Relaxed structures from a DFT study of an adlayer of (CH3)3CN on N-terminated ε-TaN(10-11)

They can include metastable forms and reference structures, such as a clean host or a free molecule. Learned potentials proposed many of the starting structures, and made any amorphous part.

A slab (C32H72N92Ta84), relaxed in rev-vdW-DF2 with the first 98 atoms held:
280
Lattice="14.9646 0 0 -5.2147 13.088 0 0 0 27.5" pbc="T T F"
N 11.251 1.442 6
N 1.955 3.312 6
N 7.623 5.182 6
N -1.673 7.051 6
N 3.996 8.921 6
N 9.664 10.791 6
N 0.368 12.661 6
Ta 7.607 0.112 6.553
Ta 13.276 1.981 6.553
Ta 3.98 3.851 6.553
Ta 9.648 5.721 6.553
Ta 0.352 7.59 6.553
Ta 6.02 9.46 6.553
Ta -3.276 11.33 6.553
N 3.023 0.073 6.961
Ta 1.599 1.541 6.961
N 8.692 1.943 6.961
Ta 7.267 3.411 6.961
N -0.604 3.812 6.961
Ta -2.029 5.281 6.961
N 5.064 5.682 6.961
Ta 3.64 7.15 6.961
N 10.732 7.552 6.961
Ta 9.308 9.02 6.961
N 1.436 9.422 6.961
Ta 0.012 10.89 6.961
N 7.105 11.291 6.961
Ta 5.68 12.76 6.961
Ta 4.886 1.101 7.369
Ta 10.555 2.971 7.369
Ta 1.259 4.841 7.369
Ta 6.927 6.711 7.369
Ta -2.369 8.58 7.369
Ta 3.3 10.45 7.369
Ta 8.968 12.32 7.369
N -0.182 1.239 7.922
N 5.487 3.109 7.922
N 11.155 4.979 7.922
N 1.859 6.848 7.922
N 7.527 8.718 7.922
N -1.769 10.588 7.922
N 3.9 12.457 7.922
N 6.716 0.673 8.447
N 12.385 2.542 8.447
N 3.089 4.412 8.447
N 8.757 6.282 8.447
N -0.539 8.151 8.447
N 5.129 10.021 8.447
N -4.167 11.891 8.447
Ta 8.741 1.212 9
Ta -0.555 3.081 9
Ta 5.113 4.951 9
Ta 10.782 6.821 9
Ta 1.486 8.69 9
Ta 7.154 10.56 9
Ta -2.142 12.43 9
Ta 12.029 0.772 9.408
N 4.157 1.173 9.408
Ta 2.733 2.641 9.408
N 9.826 3.043 9.408
Ta 8.401 4.511 9.408
N 0.529 4.912 9.408
Ta -0.895 6.381 9.408
N 6.198 6.782 9.408
Ta 4.773 8.251 9.408
N -3.098 8.652 9.408
Ta 10.442 10.12 9.408
N 2.57 10.521 9.408
Ta 1.146 11.99 9.408
N 8.239 12.391 9.408
Ta 0.352 0.332 9.816
Ta 6.02 2.201 9.816
Ta 11.689 4.071 9.816
Ta 2.393 5.941 9.816
Ta 8.061 7.811 9.816
Ta -1.235 9.68 9.816
Ta 4.433 11.55 9.816
N 10.248 0.469 10.369
N 0.952 2.339 10.369
N 6.62 4.209 10.369
N 12.289 6.078 10.369
N 2.993 7.948 10.369
N 8.661 9.818 10.369
N -0.635 11.688 10.369
N 7.85 1.772 10.894
N -1.446 3.642 10.894
N 4.223 5.512 10.894
N 9.891 7.382 10.894
N 0.595 9.251 10.894
N 6.263 11.121 10.894
N -3.033 12.991 10.894
Ta 4.206 0.442 11.447
Ta 9.875 2.312 11.447
Ta 0.579 4.181 11.447
Ta 6.247 6.051 11.447
Ta -3.049 7.921 11.447
Ta 2.619 9.79 11.447
Ta 8.288 11.66 11.447
N 14.576 0.417 11.848
Ta 3.883 3.736 11.849
N 1.672 6.013 11.845
Ta 0.245 7.48 11.848
Ta 2.265 13.076 11.831
Ta 13.148 1.874 11.857
N 5.301 2.263 11.858
N 10.968 4.143 11.862
Ta 9.536 5.611 11.881
N 7.342 7.875 11.857
Ta 5.914 9.354 11.852
N -1.954 9.75 11.881
Ta -3.37 11.217 11.863
N 3.701 11.625 11.855
Ta 1.471 1.443 12.263
Ta 7.152 3.305 12.273
Ta 12.833 5.178 12.262
Ta 3.537 7.055 12.274
Ta 9.206 8.925 12.274
Ta -0.101 10.78 12.29
Ta 5.568 12.664 12.28
N 11.366 1.575 12.792
N 2.085 3.439 12.768
N 7.753 5.301 12.837
N -1.548 7.19 12.79
N 4.123 9.059 12.786
N 9.806 10.937 12.779
N 0.488 12.781 12.777
N 3.317 0.969 13.293
N 8.986 2.841 13.287
N -0.287 4.695 13.315
N 11.039 8.424 13.341
N 5.379 6.559 13.385
N 1.754 10.283 13.357
N 7.421 12.172 13.37
Ta 5.413 1.508 13.918
Ta 11.072 3.401 13.929
Ta 1.824 5.266 13.875
Ta 7.445 7.203 13.89
Ta 3.863 10.887 13.919
Ta 9.525 12.783 13.909
Ta -1.849 8.976 13.999
Ta 10.661 6.629 14.245
Ta 8.566 1.078 14.33
N 0.725 1.595 14.305
N 6.419 3.394 14.306
Ta 4.95 4.75 14.258
N 12.088 5.252 14.254
N 2.771 7.111 14.256
Ta 1.316 8.47 14.26
N 8.48 9.024 14.31
Ta 6.987 10.369 14.269
N -0.822 10.889 14.31
N 4.826 12.772 14.292
Ta -0.753 2.967 14.378
Ta -2.231 12.339 14.397
Ta 2.676 2.466 14.648
Ta -0.925 6.152 14.701
Ta 10.411 10.053 14.655
Ta 11.99 0.578 14.777
Ta 8.386 4.335 14.755
Ta 4.698 8.078 14.807
Ta 1.157 11.792 14.761
N 6.792 0.662 15.133
N 3.196 4.353 15.133
N 5.251 10.021 15.136
N 12.429 2.537 15.174
N 8.856 6.361 15.191
N -0.381 8.043 15.176
N -4.046 11.946 15.157
N 9.079 2.563 15.7
N -3.117 9.149 15.74
N 3.503 0.998 15.791
N -0.521 4.703 15.952
N 1.908 10.887 16.226
N 7.261 12.768 16.323
N 8.694 5.515 16.376
N 4.78 7.216 16.441
H -0.726 10.234 16.68
H -2.076 11.409 16.731
H 5.218 4.636 16.805
H 10.816 7.147 16.756
H 8.801 8.273 16.792
H 8.483 10.434 16.85
H 8.271 0.184 16.914
H 10.065 0.266 16.908
H 0.505 2.413 16.91
H 1.721 3.73 16.968
H 2.405 8.296 16.959
C 9.089 2.203 17.142
H 5.02 2.756 17.083
H 2.896 5.494 17.101
C -2.668 9.377 17.139
H -0.235 12.271 17.131
H 9.777 12.707 17.115
H 6.952 2.207 17.209
H 6.637 5.588 17.247
H -2.214 7.217 17.244
H 7.275 7.521 17.238
C -1.655 10.502 17.194
C 9.148 0.691 17.343
C 3.787 1.016 17.259
H 4.374 9.619 17.257
H 4.277 11.378 17.299
H 5.921 0.641 17.375
H 11.214 2.307 17.403
C 0.814 3.33 17.439
C -0.296 4.367 17.364
H 6.79 10.333 17.418
H 13.124 2.838 17.481
H 10.404 3.865 17.55
H 11.09 5.555 17.521
C 8.324 7.628 17.539
H 0.801 8.867 17.507
C 2.341 10.389 17.534
C 4.98 0.152 17.636
H 3.366 3.154 17.592
H 7.662 3.769 17.642
C 5.638 5.306 17.576
H 0.728 6.28 17.578
C 9.035 6.27 17.605
C 10.536 6.496 17.603
H -0.869 8.254 17.647
H -4.274 10.755 17.61
C 7.778 10.774 17.627
C 7.697 12.301 17.622
H 1.663 1.109 17.727
C 4.174 2.426 17.695
C 7.774 2.69 17.748
C 4.717 6.511 17.704
C -1.95 8.153 17.747
C 1.879 8.942 17.68
C 3.865 10.462 17.73
C 10.322 2.805 17.797
H -2.877 12.588 17.932
C 9.068 12.921 17.925
C 2.55 0.565 18.049
H 14.176 0.923 18.021
C 13.417 3.757 18
H 12.58 4.462 17.951
C 3.315 5.956 18.002
H 10.309 9.068 18.025
C -3.86 9.816 18.003
C 0.092 5.613 18.172
H -1.435 10.748 18.244
H 9.162 0.464 18.42
H 2.642 6.731 18.362
H 1.045 3.059 18.481
H 5.685 4.725 18.51
H -0.804 6.164 18.476
H 10.857 7.009 18.518
H 8.364 8.128 18.517
H 8.139 10.399 18.597
H 4.502 2.423 18.748
H 2.094 8.575 18.695
H 0.614 11.059 18.708
C 1.701 11.175 18.697
H 1.953 12.241 18.656
H 5.766 12.238 18.663
H -0.245 13.06 18.721
H 11.823 0.722 18.777
H 7.702 2.426 18.817
H 3.389 5.19 18.792
H 6.075 7.909 18.757
H -2.187 8.052 18.818
H 4.098 10.443 18.807
C 6.743 12.722 18.757
H 10.3 2.679 18.893
C 8.678 5.582 18.936
C 5.122 7.393 18.906
H 9.474 12.53 18.872
H -3.537 10.003 19.041
H 2.711 0.762 19.121
H -1.348 3.53 19.061
H 9.183 4.622 19.066
H 0.636 5.329 19.086
H 7.603 5.443 19.078
H 4.353 8.151 19.096
H 2.09 10.767 19.642
H 9.029 6.25 19.736
H 7.186 12.411 19.717
H 5.203 6.763 19.808

A slab (C32H72N92Ta84), relaxed in rev-vdW-DF2 with the first 98 atoms held:
280
Lattice="14.9646 0 0 -5.2147 13.088 0 0 0 27.5" pbc="T T F"
N 11.251 1.442 6
N 1.955 3.312 6
N 7.623 5.182 6
N -1.673 7.051 6
N 3.996 8.921 6
N 9.664 10.791 6
N 0.368 12.661 6
Ta 7.607 0.112 6.553
Ta 13.276 1.981 6.553
Ta 3.98 3.851 6.553
Ta 9.648 5.721 6.553
Ta 0.352 7.59 6.553
Ta 6.02 9.46 6.553
Ta -3.276 11.33 6.553
N 3.023 0.073 6.961
Ta 1.599 1.541 6.961
N 8.692 1.943 6.961
Ta 7.267 3.411 6.961
N -0.604 3.812 6.961
Ta -2.029 5.281 6.961
N 5.064 5.682 6.961
Ta 3.64 7.15 6.961
N 10.732 7.552 6.961
Ta 9.308 9.02 6.961
N 1.436 9.422 6.961
Ta 0.012 10.89 6.961
N 7.105 11.291 6.961
Ta 5.68 12.76 6.961
Ta 4.886 1.101 7.369
Ta 10.555 2.971 7.369
Ta 1.259 4.841 7.369
Ta 6.927 6.711 7.369
Ta -2.369 8.58 7.369
Ta 3.3 10.45 7.369
Ta 8.968 12.32 7.369
N -0.182 1.239 7.922
N 5.487 3.109 7.922
N 11.155 4.979 7.922
N 1.859 6.848 7.922
N 7.527 8.718 7.922
N -1.769 10.588 7.922
N 3.9 12.457 7.922
N 6.716 0.673 8.447
N 12.385 2.542 8.447
N 3.089 4.412 8.447
N 8.757 6.282 8.447
N -0.539 8.151 8.447
N 5.129 10.021 8.447
N -4.167 11.891 8.447
Ta 8.741 1.212 9
Ta -0.555 3.081 9
Ta 5.113 4.951 9
Ta 10.782 6.821 9
Ta 1.486 8.69 9
Ta 7.154 10.56 9
Ta -2.142 12.43 9
Ta 12.029 0.772 9.408
N 4.157 1.173 9.408
Ta 2.733 2.641 9.408
N 9.826 3.043 9.408
Ta 8.401 4.511 9.408
N 0.529 4.912 9.408
Ta -0.895 6.381 9.408
N 6.198 6.782 9.408
Ta 4.773 8.251 9.408
N -3.098 8.652 9.408
Ta 10.442 10.12 9.408
N 2.57 10.521 9.408
Ta 1.146 11.99 9.408
N 8.239 12.391 9.408
Ta 0.352 0.332 9.816
Ta 6.02 2.201 9.816
Ta 11.689 4.071 9.816
Ta 2.393 5.941 9.816
Ta 8.061 7.811 9.816
Ta -1.235 9.68 9.816
Ta 4.433 11.55 9.816
N 10.248 0.469 10.369
N 0.952 2.339 10.369
N 6.62 4.209 10.369
N 12.289 6.078 10.369
N 2.993 7.948 10.369
N 8.661 9.818 10.369
N -0.635 11.688 10.369
N 7.85 1.772 10.894
N -1.446 3.642 10.894
N 4.223 5.512 10.894
N 9.891 7.382 10.894
N 0.595 9.251 10.894
N 6.263 11.121 10.894
N -3.033 12.991 10.894
Ta 4.206 0.442 11.447
Ta 9.875 2.312 11.447
Ta 0.579 4.181 11.447
Ta 6.247 6.051 11.447
Ta -3.049 7.921 11.447
Ta 2.619 9.79 11.447
Ta 8.288 11.66 11.447
N 14.582 0.414 11.846
Ta 3.88 3.735 11.844
N 1.665 6.016 11.838
Ta 0.237 7.481 11.849
N 3.692 11.628 11.85
Ta 2.257 13.08 11.83
Ta 13.156 1.875 11.858
N 5.297 2.271 11.867
N 10.966 4.14 11.862
Ta 9.534 5.613 11.881
N 7.348 7.883 11.875
Ta 5.92 9.354 11.861
N -1.956 9.747 11.885
Ta -3.37 11.216 11.862
Ta 1.471 1.441 12.261
Ta 7.145 3.313 12.287
Ta 12.834 5.177 12.257
Ta 3.524 7.05 12.262
Ta 9.198 8.923 12.293
Ta -0.101 10.779 12.293
Ta 5.557 12.66 12.265
N 11.366 1.574 12.786
N 2.093 3.443 12.762
N 7.754 5.305 12.847
N -1.555 7.187 12.791
N 4.128 9.061 12.788
N 9.807 10.936 12.774
N 0.486 12.788 12.785
N 3.311 0.969 13.286
N 8.985 2.841 13.299
N -0.281 4.693 13.325
N 5.377 6.579 13.3
N 7.415 12.186 13.306
N 11.035 8.421 13.366
N 1.753 10.277 13.38
Ta 5.397 1.516 13.936
Ta 11.079 3.388 13.924
Ta 1.838 5.267 13.88
Ta 7.41 7.189 13.913
Ta 3.871 10.886 13.916
Ta 9.508 12.777 13.894
Ta -1.867 8.977 14.023
N 12.096 5.223 14.23
Ta 10.658 6.609 14.242
Ta 8.552 1.07 14.329
N 0.728 1.596 14.301
N 6.409 3.433 14.346
N 2.783 7.135 14.264
Ta 1.29 8.463 14.257
N 8.456 9.056 14.333
N -0.83 10.883 14.287
N 4.827 12.773 14.281
Ta -0.741 2.958 14.368
Ta 4.977 4.85 14.384
Ta 7.032 10.467 14.394
Ta -2.233 12.345 14.387
Ta 2.667 2.496 14.632
Ta 11.992 0.573 14.681
Ta -0.944 6.13 14.719
Ta 4.745 8.112 14.653
Ta 10.41 10.067 14.668
Ta 8.407 4.305 14.777
Ta 1.137 11.782 14.796
N 6.783 0.659 15.135
N 3.181 4.376 15.149
N -4.051 11.966 15.147
N 12.443 2.477 15.19
N 8.849 6.344 15.216
N -0.408 8.031 15.184
N 5.229 9.996 15.191
N 3.598 1.041 15.748
N 9.062 2.536 15.726
N 5.229 6.486 15.819
N -3.141 9.23 15.812
N 7.333 12.248 15.924
N -0.592 4.747 16.025
N 8.732 5.491 16.405
N 1.648 10.927 16.373
H 11.233 6.919 16.473
H -1.936 11.522 16.538
H 11.256 5.11 16.617
H -0.661 10.262 16.62
H 9.736 0.062 16.789
H 1.64 3.618 16.838
H 2.324 8.394 16.762
H 8.956 10.264 16.779
H 0.359 2.359 16.925
H 9.176 8.112 16.884
H 4.939 2.926 16.968
H 2.888 6.582 16.986
H 9.704 12.812 17.037
H 7.984 0.249 17.079
C 10.984 6.045 17.122
H 7.245 9.873 17.113
H 4.138 10.445 17.092
C -1.575 10.633 17.089
C 3.846 1.097 17.226
C 9.107 2.135 17.155
C -2.661 9.595 17.181
H -0.115 12.383 17.225
H 11.237 1.876 17.299
C 5.039 6.447 17.296
H -1.532 7.73 17.289
C 7.715 11.963 17.317
C 8.976 0.626 17.352
H 5.984 0.792 17.423
H 6.997 2.387 17.383
C 0.761 3.27 17.4
C -0.294 4.366 17.409
H 0.689 8.623 17.424
H 4.575 8.555 17.435
C 8.098 10.497 17.429
H 1.685 1.012 17.517
H 12.988 3.002 17.525
H 10.74 3.54 17.489
H 3.438 4.986 17.463
C 9.512 6.059 17.532
C 4.167 2.53 17.641
H 3.295 3.183 17.596
H 5.809 4.451 17.578
H 1.039 6.065 17.642
C 3.597 6.051 17.627
H 6.3 8.191 17.56
C 1.75 8.832 17.599
H -4.144 11.132 17.617
C 5.051 0.284 17.679
H 13.707 0.852 17.706
C 10.462 2.517 17.738
C 2.02 10.334 17.654
C 8.856 12.902 17.728
H 7.907 3.84 17.796
H 7.004 5.727 17.765
C 9.044 7.491 17.778
C 5.3 7.844 17.846
C 7.908 2.757 17.87
C 2.593 0.628 17.985
C 5.969 5.459 17.969
H 11.649 6.167 17.982
C -2.061 8.413 17.963
C 3.496 10.605 17.965
H 5.69 11.574 17.997
H -2.705 12.629 18.015
C 13.447 3.788 18.134
H 7.988 7.502 18.068
C -3.753 10.21 18.061
H -1.358 10.996 18.099
C 0.227 5.576 18.191
H 10.392 9.513 18.224
H 11.477 0.143 18.339
H 12.698 4.558 18.339
H 3.607 11.637 18.294
C 6.552 12.177 18.292
H 9.141 0.415 18.419
H 1.072 3.004 18.421
H -0.574 6.308 18.35
H -2.831 7.874 18.524
H 2.071 8.33 18.525
H 8.366 10.212 18.456
H 9.619 7.918 18.609
H 4.559 2.555 18.671
H 3.38 6.286 18.682
H -1.335 8.789 18.702
H 5.003 0.163 18.772
H 10.483 2.381 18.833
H 3.826 9.964 18.796
H 9.201 12.68 18.751
H 7.879 2.466 18.934
H 9.692 4.328 18.929
C 9.355 5.36 18.9
H 5.213 7.874 18.945
H 0.214 10.691 18.903
C 1.288 10.889 18.9
H 2.633 0.989 19.027
H -3.327 10.458 19.047
H 1.463 11.964 19.013
H -1.201 3.358 19.099
H 5.79 5.437 19.058
H 0.606 5.265 19.179
H 8.323 5.406 19.267
H 6.867 11.865 19.301
H 9.977 5.928 19.609
H 1.72 10.386 19.779

A slab (C32H72N92Ta84), relaxed in rev-vdW-DF2 with the first 98 atoms held:
280
Lattice="14.9646 0 0 -5.2147 13.088 0 0 0 27.5" pbc="T T F"
N 11.251 1.442 6
N 1.955 3.312 6
N 7.623 5.182 6
N -1.673 7.051 6
N 3.996 8.921 6
N 9.664 10.791 6
N 0.368 12.661 6
Ta 7.607 0.112 6.553
Ta 13.276 1.981 6.553
Ta 3.98 3.851 6.553
Ta 9.648 5.721 6.553
Ta 0.352 7.59 6.553
Ta 6.02 9.46 6.553
Ta -3.276 11.33 6.553
N 3.023 0.073 6.961
Ta 1.599 1.541 6.961
N 8.692 1.943 6.961
Ta 7.267 3.411 6.961
N -0.604 3.812 6.961
Ta -2.029 5.281 6.961
N 5.064 5.682 6.961
Ta 3.64 7.15 6.961
N 10.732 7.552 6.961
Ta 9.308 9.02 6.961
N 1.436 9.422 6.961
Ta 0.012 10.89 6.961
N 7.105 11.291 6.961
Ta 5.68 12.76 6.961
Ta 4.886 1.101 7.369
Ta 10.555 2.971 7.369
Ta 1.259 4.841 7.369
Ta 6.927 6.711 7.369
Ta -2.369 8.58 7.369
Ta 3.3 10.45 7.369
Ta 8.968 12.32 7.369
N -0.182 1.239 7.922
N 5.487 3.109 7.922
N 11.155 4.979 7.922
N 1.859 6.848 7.922
N 7.527 8.718 7.922
N -1.769 10.588 7.922
N 3.9 12.457 7.922
N 6.716 0.673 8.447
N 12.385 2.542 8.447
N 3.089 4.412 8.447
N 8.757 6.282 8.447
N -0.539 8.151 8.447
N 5.129 10.021 8.447
N -4.167 11.891 8.447
Ta 8.741 1.212 9
Ta -0.555 3.081 9
Ta 5.113 4.951 9
Ta 10.782 6.821 9
Ta 1.486 8.69 9
Ta 7.154 10.56 9
Ta -2.142 12.43 9
Ta 12.029 0.772 9.408
N 4.157 1.173 9.408
Ta 2.733 2.641 9.408
N 9.826 3.043 9.408
Ta 8.401 4.511 9.408
N 0.529 4.912 9.408
Ta -0.895 6.381 9.408
N 6.198 6.782 9.408
Ta 4.773 8.251 9.408
N -3.098 8.652 9.408
Ta 10.442 10.12 9.408
N 2.57 10.521 9.408
Ta 1.146 11.99 9.408
N 8.239 12.391 9.408
Ta 0.352 0.332 9.816
Ta 6.02 2.201 9.816
Ta 11.689 4.071 9.816
Ta 2.393 5.941 9.816
Ta 8.061 7.811 9.816
Ta -1.235 9.68 9.816
Ta 4.433 11.55 9.816
N 10.248 0.469 10.369
N 0.952 2.339 10.369
N 6.62 4.209 10.369
N 12.289 6.078 10.369
N 2.993 7.948 10.369
N 8.661 9.818 10.369
N -0.635 11.688 10.369
N 7.85 1.772 10.894
N -1.446 3.642 10.894
N 4.223 5.512 10.894
N 9.891 7.382 10.894
N 0.595 9.251 10.894
N 6.263 11.121 10.894
N -3.033 12.991 10.894
Ta 4.206 0.442 11.447
Ta 9.875 2.312 11.447
Ta 0.579 4.181 11.447
Ta 6.247 6.051 11.447
Ta -3.049 7.921 11.447
Ta 2.619 9.79 11.447
Ta 8.288 11.66 11.447
N 14.582 0.414 11.846
Ta 3.881 3.735 11.844
N 1.665 6.016 11.838
Ta 0.237 7.481 11.849
N 3.692 11.628 11.85
Ta 2.257 13.08 11.83
Ta 13.157 1.875 11.859
N 5.298 2.271 11.868
N 10.967 4.14 11.862
Ta 9.534 5.613 11.881
N 7.348 7.882 11.876
Ta 5.921 9.354 11.861
N -1.956 9.747 11.886
Ta -3.37 11.216 11.862
Ta 1.471 1.441 12.261
Ta 7.145 3.313 12.287
Ta 12.835 5.177 12.257
Ta 3.524 7.05 12.262
Ta 9.199 8.923 12.293
Ta -0.101 10.779 12.293
Ta 5.557 12.66 12.265
N 11.366 1.574 12.785
N 2.094 3.444 12.761
N 7.754 5.305 12.848
N -1.555 7.188 12.791
N 4.129 9.061 12.787
N 9.807 10.935 12.774
N 0.486 12.789 12.786
N 3.31 0.97 13.284
N 8.986 2.841 13.299
N -0.28 4.693 13.326
N 5.378 6.578 13.298
N 7.416 12.187 13.306
N 11.036 8.421 13.367
N 1.753 10.277 13.379
Ta 5.397 1.515 13.939
Ta 11.079 3.388 13.923
Ta 1.839 5.267 13.879
Ta 7.411 7.187 13.915
Ta 3.872 10.886 13.916
Ta 9.508 12.777 13.893
Ta -1.866 8.977 14.023
N 12.098 5.222 14.229
Ta 10.66 6.609 14.241
Ta 8.553 1.07 14.329
N 0.729 1.595 14.301
N 6.41 3.43 14.346
N 2.785 7.136 14.266
Ta 1.292 8.463 14.258
N 8.457 9.055 14.333
N -0.828 10.884 14.287
N 4.827 12.773 14.281
Ta -0.739 2.958 14.366
Ta 4.979 4.851 14.384
Ta 7.033 10.467 14.393
Ta -2.234 12.344 14.384
Ta 2.665 2.497 14.631
Ta 11.992 0.574 14.68
Ta -0.943 6.13 14.72
Ta 4.746 8.113 14.652
Ta 10.411 10.068 14.668
Ta 8.411 4.304 14.778
Ta 1.14 11.78 14.796
N 6.784 0.657 15.136
N 3.184 4.378 15.148
N -4.049 11.967 15.146
N 12.445 2.478 15.189
N 8.852 6.343 15.217
N -0.407 8.032 15.184
N 5.232 9.996 15.19
N 3.62 1.045 15.738
N 9.065 2.535 15.727
N 5.244 6.486 15.815
N -3.14 9.235 15.814
N 7.337 12.252 15.923
N -0.588 4.758 16.031
N 8.743 5.49 16.406
N 1.651 10.925 16.373
H 11.251 6.908 16.461
H -1.925 11.524 16.537
H 11.268 5.1 16.607
H -0.656 10.259 16.619
H 9.744 0.058 16.788
H 1.65 3.627 16.83
H 2.323 8.392 16.767
H 8.971 10.27 16.775
H 0.371 2.365 16.924
H 9.198 8.11 16.882
H 4.966 2.929 16.955
H 2.908 6.59 16.985
H 9.709 12.82 17.037
H 7.991 0.248 17.079
C 11.002 6.036 17.112
H 7.26 9.873 17.103
H 4.14 10.439 17.089
C -1.567 10.635 17.088
C 3.866 1.105 17.216
C 9.118 2.132 17.155
C -2.658 9.601 17.182
H -0.105 12.385 17.225
H 11.249 1.868 17.293
C 5.06 6.452 17.293
H -1.53 7.737 17.293
C 7.722 11.964 17.315
C 8.984 0.623 17.351
H 6.002 0.79 17.422
H 7.009 2.386 17.399
C 0.774 3.277 17.396
C -0.284 4.372 17.412
H 0.689 8.624 17.428
H 4.606 8.563 17.424
C 8.109 10.499 17.423
H 1.702 1.015 17.495
H 12.996 3.012 17.528
H 10.756 3.533 17.484
H 3.454 4.996 17.471
C 9.532 6.056 17.528
H 6.329 8.189 17.549
C 4.189 2.538 17.626
H 3.319 3.193 17.573
H 5.833 4.456 17.575
H 1.06 6.062 17.649
C 3.617 6.062 17.628
C 1.751 8.832 17.603
H -4.134 11.146 17.617
C 5.065 0.288 17.676
H 13.708 0.855 17.706
C 10.476 2.51 17.734
C 2.023 10.333 17.655
C 8.86 12.905 17.727
H 7.924 3.839 17.802
H 7.024 5.734 17.771
C 9.073 7.49 17.777
C 5.327 7.85 17.837
C 7.924 2.755 17.878
C 2.609 0.64 17.974
C 5.988 5.464 17.969
H 11.672 6.158 17.968
C -2.064 8.417 17.965
C 3.5 10.6 17.963
H 5.697 11.569 17.992
H -2.684 12.641 18.017
C -1.502 3.79 18.142
H 8.02 7.506 18.079
C -3.746 10.224 18.063
H -1.349 10.998 18.098
C 0.241 5.581 18.194
H 10.397 9.533 18.232
H 11.483 0.137 18.345
H -0.556 6.319 18.344
H 3.614 11.632 18.292
C 6.559 12.171 18.291
H 9.148 0.411 18.419
H 1.091 3.012 18.416
H 12.717 4.561 18.362
H -2.84 7.877 18.518
H 2.07 8.331 18.53
H 8.375 10.211 18.45
H 9.659 7.916 18.602
H 4.576 2.566 18.657
H 3.401 6.304 18.682
H -1.345 8.792 18.711
H 5.012 0.17 18.77
H 10.499 2.375 18.829
H 3.829 9.959 18.794
H 9.206 12.683 18.751
H 7.902 2.466 18.942
H 9.715 4.325 18.925
C 9.379 5.358 18.897
H 5.241 7.885 18.935
H 0.22 10.699 18.906
C 1.295 10.893 18.901
H 2.641 1.014 19.011
H -3.314 10.474 19.047
H 1.473 11.968 19.012
H -1.179 3.349 19.099
H 5.802 5.44 19.056
H 0.611 5.271 19.185
H 8.348 5.405 19.268
H 6.873 11.853 19.298
H 10.005 5.926 19.604
H 1.726 10.389 19.78
